Relaxed crystal structures

SiS2 (P21/c), relaxed in HSE06+D3:
{"group": "P2_1/c", "cell": {"a": 6.087, "b": 7.681, "c": 5.785, "beta": 104.02}, "sites": [["Si", "4e", 0.1252, 0.1354, 0.1214], ["S", "4e", 0.2305, 0.8912, 0.0111], ["S", "4e", 0.2571, 0.1376, 0.497]]}

SiS2 (Pna21), relaxed in HSE06+D3:
{"group": "Pna2_1", "cell": {"a": 5.796, "b": 7.517, "c": 5.689}, "sites": [["Si", "4a", 0.0733, 0.1247, 0.375], ["S", "4a", 0.0545, 0.1211, 0.0002], ["S", "4a", 0.079, 0.6358, 0.9952]]}

SiS2 (P41212), relaxed in HSE06+D3:
{"group": "P4_12_12", "cell": {"a": 5.675, "c": 7.697}, "sites": [["Si", "4a", 0.3325, 0.3325, 0], ["S", "8b", 0.2126, 0.2076, 0.2419]]}

SiS2 (R3), relaxed in HSE06+D3:
{"group": "R3", "cell": {"a": 9.21, "c": 8.5}, "sites": [["Si", "9b", 0.192, 0.2294, 0], ["S", "9b", 0.239, 0.0395, 0.9194], ["S", "9b", 0.2025, 0.2565, 0.2498]]}

SiS2 (I4122), relaxed in HSE06+D3:
{"group": "I4_122", "cell": {"a": 4.996, "c": 20.101}, "sites": [["Si", "8c", 0, 0, 0.0675], ["S", "8d", 0.2308, 0.2308, 0], ["S", "8f", 0.7414, 0.25, 0.125]]}
